Relaxed structures: F-43m ScNiSb(110) on Pnma GeS(100)

3 cells of ScNiSb(110) on 5 of GeS(100), with [1-10] along [001]; the film is strained by +2.8% and −1.0% in the plane and −0.5% along its normal. The learned potential PET-MAD placed the film on the substrate, for up to three pairs of terminations. DFT then relaxed up to 6 Å on each side of the interface, with the rest of the substrate held and the rest of the film rigid, and the same atoms of each slab alone.

The interface (50 Ge, 33 Ni, 50 S, 33 Sb and 33 Sc atoms), relaxed in r2SCAN+rVV10:
199
Lattice="0 4.4093 0 -18.0104 0 0 0 0 61.44" pbc="T T F"
Ge -15.31 2.646 6.791
Ge -11.707 2.646 6.791
Ge -8.105 2.646 6.791
Ge -4.503 2.646 6.791
Ge -0.901 2.646 6.791
S -17.108 4.247 7.102
S -13.505 4.247 7.102
S -9.903 4.247 7.102
S -6.301 4.247 7.102
S -2.699 4.247 7.102
S -15.305 2.056 9.133
S -11.703 2.056 9.133
S -8.101 2.056 9.133
S -4.499 2.056 9.133
S -0.897 2.056 9.133
Ge -17.107 0.457 9.434
Ge -13.505 0.457 9.434
Ge -9.902 0.457 9.434
Ge -6.3 0.457 9.434
Ge -2.698 0.457 9.434
Ge -15.309 3.83 12.156
Ge -11.707 3.83 12.156
Ge -8.105 3.83 12.156
Ge -4.503 3.83 12.156
Ge -0.901 3.83 12.156
S -17.11 2.235 12.451
S -13.508 2.235 12.451
S -9.906 2.235 12.451
S -6.304 2.235 12.451
S -2.702 2.235 12.451
S -15.309 0.03 14.521
S -11.707 0.03 14.521
S -8.105 0.03 14.521
S -4.503 0.03 14.521
S -0.901 0.03 14.521
Ge -17.11 1.626 14.816
Ge -13.508 1.626 14.816
Ge -9.906 1.626 14.816
Ge -6.304 1.626 14.816
Ge -2.702 1.626 14.816
Ge -15.309 2.784 17.415
Ge -11.707 2.784 17.415
Ge -8.105 2.784 17.415
Ge -4.503 2.784 17.415
Ge -0.901 2.784 17.415
S -17.11 4.379 17.71
S -13.508 4.379 17.71
S -9.906 4.379 17.71
S -6.304 4.379 17.71
S -2.702 4.379 17.71
S -15.309 2.174 19.78
S -11.707 2.174 19.78
S -8.105 2.174 19.78
S -4.503 2.174 19.78
S -0.901 2.174 19.78
Ge -17.11 0.579 20.076
Ge -13.508 0.579 20.076
Ge -9.906 0.579 20.076
Ge -6.304 0.579 20.076
Ge -2.702 0.579 20.076
Ge -15.309 3.83 22.674
Ge -11.707 3.83 22.674
Ge -8.105 3.83 22.674
Ge -4.503 3.83 22.674
Ge -0.901 3.83 22.674
S -17.11 2.235 22.97
S -13.508 2.235 22.97
S -9.906 2.235 22.97
S -6.304 2.235 22.97
S -2.702 2.235 22.97
S -15.309 0.03 25.04
S -11.707 0.03 25.04
S -8.105 0.03 25.04
S -4.503 0.03 25.04
S -0.901 0.03 25.04
Ge -17.11 1.626 25.335
Ge -13.508 1.626 25.335
Ge -9.906 1.626 25.335
Ge -6.304 1.626 25.335
Ge -2.702 1.626 25.335
Ge -15.344 2.791 27.814
Ge -4.37 2.782 27.827
Ge -0.817 2.857 27.902
Ge -8.065 2.814 28.03
S -17.074 4.341 28.241
S -6.241 4.35 28.228
Ge -11.671 2.658 28.327
S -2.631 4.365 28.395
S -13.462 4.245 28.578
S -9.882 4.261 28.634
S -15.336 2.143 30.141
S -4.42 2.134 30.136
S -7.815 2.139 30.413
S -0.885 2.256 30.385
Ge -6.048 0.446 30.602
S -11.804 1.965 30.73
Ge -2.607 0.682 30.8
Ge -13.796 0.513 30.854
Ge -9.549 0.6 31.064
Ge -17.043 0.798 31.128
Sc -1.19 2.605 32.99
Sc -7.206 2.676 33.01
Ni -14.556 0.281 33.072
Ni -2.729 0.352 33.093
Sc -13.03 2.555 33.061
Ni -8.822 0.398 33.275
Sb -16.099 2.504 33.26
Sb -4.216 2.579 33.259
Sb -10.12 2.597 33.512
Sb -1.193 0.364 35.196
Sc -16.208 0.332 35.287
Sb -13.217 0.34 35.283
Sb -7.198 0.405 35.256
Sc -4.218 0.381 35.301
Ni -17.74 2.557 35.268
Ni -5.771 2.599 35.33
Ni -11.795 2.551 35.418
Sc -10.275 0.369 35.455
Ni -14.745 0.353 37.428
Ni -2.699 0.367 37.408
Sb -16.244 2.556 37.426
Sc -7.234 2.583 37.418
Sb -4.217 2.575 37.434
Sc -1.233 2.569 37.391
Ni -8.705 0.373 37.452
Sc -13.267 2.558 37.457
Sb -10.217 2.571 37.494
Sc -16.233 0.364 39.566
Sb -13.217 0.363 39.564
Sc -10.229 0.364 39.566
Sb -7.213 0.363 39.564
Sc -4.226 0.364 39.566
Sb -1.21 0.363 39.564
Ni -17.733 2.569 39.565
Ni -11.73 2.569 39.565
Ni -5.726 2.569 39.565
Ni -14.732 0.364 41.7
Ni -8.728 0.364 41.7
Ni -2.725 0.364 41.7
Sb -16.218 2.568 41.698
Sc -13.231 2.569 41.7
Sb -10.215 2.568 41.698
Sc -7.228 2.569 41.7
Sb -4.211 2.568 41.698
Sc -1.224 2.569 41.7
Sc -16.233 0.364 43.834
Sb -13.217 0.363 43.832
Sc -10.229 0.364 43.834
Sb -7.213 0.363 43.832
Sc -4.226 0.364 43.834
Sb -1.21 0.363 43.832
Ni -17.733 2.569 43.834
Ni -11.73 2.569 43.834
Ni -5.726 2.569 43.834
Ni -14.732 0.364 45.968
Ni -8.728 0.364 45.968
Ni -2.725 0.364 45.968
Sb -16.218 2.568 45.966
Sc -13.231 2.569 45.968
Sb -10.215 2.568 45.966
Sc -7.228 2.569 45.968
Sb -4.211 2.568 45.966
Sc -1.224 2.569 45.968
Sc -16.233 0.364 48.102
Sb -13.217 0.363 48.1
Sc -10.229 0.364 48.102
Sb -7.213 0.363 48.1
Sc -4.226 0.364 48.102
Sb -1.21 0.363 48.1
Ni -17.733 2.569 48.102
Ni -11.73 2.569 48.102
Ni -5.726 2.569 48.102
Ni -14.733 0.361 50.215
Ni -8.73 0.361 50.215
Ni -2.726 0.361 50.215
Sb -16.218 2.568 50.214
Sc -13.231 2.569 50.218
Sb -10.214 2.568 50.214
Sc -7.227 2.569 50.218
Sb -4.211 2.568 50.214
Sc -1.224 2.569 50.218
Sb -13.213 0.364 52.34
Sb -7.209 0.364 52.34
Sb -1.206 0.364 52.34
Ni -17.742 2.567 52.322
Ni -11.738 2.567 52.322
Ni -5.735 2.567 52.322
Sc -16.237 0.363 52.371
Sc -10.234 0.363 52.371
Sc -4.23 0.363 52.371
Ni -14.838 0.36 54.318
Ni -8.834 0.36 54.318
Ni -2.831 0.36 54.318
Sc -13.274 2.57 54.381
Sc -7.271 2.57 54.381
Sc -1.267 2.57 54.381
Sb -16.25 2.566 54.606
Sb -10.247 2.566 54.606
Sb -4.243 2.566 54.606

The strained slab of F-43m ScNiSb(110) alone (33 Ni, 33 Sb and 33 Sc atoms), relaxed in r2SCAN+rVV10:
99
Lattice="0 4.4093 0 -18.0104 0 0 0 0 34.56" pbc="T T F"
Sb -16.2 2.585 6.501
Sb -10.196 2.585 6.501
Sb -4.193 2.585 6.501
Sc -13.213 2.585 6.725
Sc -7.21 2.585 6.725
Sc -1.206 2.585 6.725
Ni -14.718 0.38 6.802
Ni -8.715 0.38 6.802
Ni -2.712 0.38 6.802
Sc -16.142 0.38 8.731
Sc -10.139 0.38 8.731
Sc -4.135 0.38 8.731
Sb -13.113 0.38 8.76
Sb -7.109 0.38 8.76
Sb -1.106 0.38 8.76
Ni -17.691 2.585 8.772
Ni -11.688 2.585 8.772
Ni -5.684 2.585 8.772
Ni -14.634 0.38 10.89
Ni -8.63 0.38 10.89
Ni -2.627 0.38 10.89
Sb -16.133 2.585 10.88
Sc -13.152 2.585 10.887
Sb -10.13 2.585 10.88
Sc -7.149 2.585 10.887
Sb -4.127 2.585 10.88
Sc -1.145 2.585 10.887
Sc -16.139 0.381 13.013
Sb -13.122 0.38 13.011
Sc -10.135 0.381 13.013
Sb -7.119 0.38 13.011
Sc -4.132 0.381 13.013
Sb -1.115 0.38 13.011
Ni -17.639 2.586 13.013
Ni -11.636 2.586 13.013
Ni -5.632 2.586 13.013
Ni -14.637 0.381 15.147
Ni -8.634 0.381 15.147
Ni -2.63 0.381 15.147
Sb -16.124 2.585 15.146
Sc -13.137 2.586 15.147
Sb -10.12 2.585 15.146
Sc -7.134 2.586 15.147
Sb -4.117 2.585 15.146
Sc -1.13 2.586 15.147
Sc -16.139 0.381 17.281
Sb -13.122 0.38 17.28
Sc -10.135 0.381 17.281
Sb -7.119 0.38 17.28
Sc -4.132 0.381 17.281
Sb -1.115 0.38 17.28
Ni -17.639 2.586 17.281
Ni -11.636 2.586 17.281
Ni -5.632 2.586 17.281
Ni -14.637 0.381 19.415
Ni -8.634 0.381 19.415
Ni -2.63 0.381 19.415
Sb -16.124 2.585 19.414
Sc -13.137 2.586 19.416
Sb -10.12 2.585 19.414
Sc -7.134 2.586 19.416
Sb -4.117 2.585 19.414
Sc -1.13 2.586 19.416
Sc -16.139 0.381 21.55
Sb -13.122 0.38 21.548
Sc -10.135 0.381 21.55
Sb -7.119 0.38 21.548
Sc -4.132 0.381 21.55
Sb -1.115 0.38 21.548
Ni -17.639 2.586 21.549
Ni -11.636 2.586 21.549
Ni -5.632 2.586 21.549
Ni -14.639 0.378 23.662
Ni -8.635 0.378 23.662
Ni -2.632 0.378 23.662
Sb -16.123 2.584 23.661
Sc -13.137 2.586 23.665
Sb -10.12 2.584 23.661
Sc -7.133 2.586 23.665
Sb -4.116 2.584 23.661
Sc -1.13 2.586 23.665
Sc -16.143 0.38 25.818
Sb -13.118 0.381 25.787
Sc -10.139 0.38 25.818
Sb -7.115 0.381 25.787
Sc -4.136 0.38 25.818
Sb -1.111 0.381 25.787
Ni -17.648 2.584 25.769
Ni -11.644 2.584 25.769
Ni -5.641 2.584 25.769
Ni -14.743 0.377 27.766
Ni -8.74 0.377 27.766
Ni -2.737 0.377 27.766
Sc -13.18 2.586 27.828
Sc -7.176 2.586 27.828
Sc -1.173 2.586 27.828
Sb -16.156 2.583 28.053
Sb -10.152 2.583 28.053
Sb -4.149 2.583 28.053
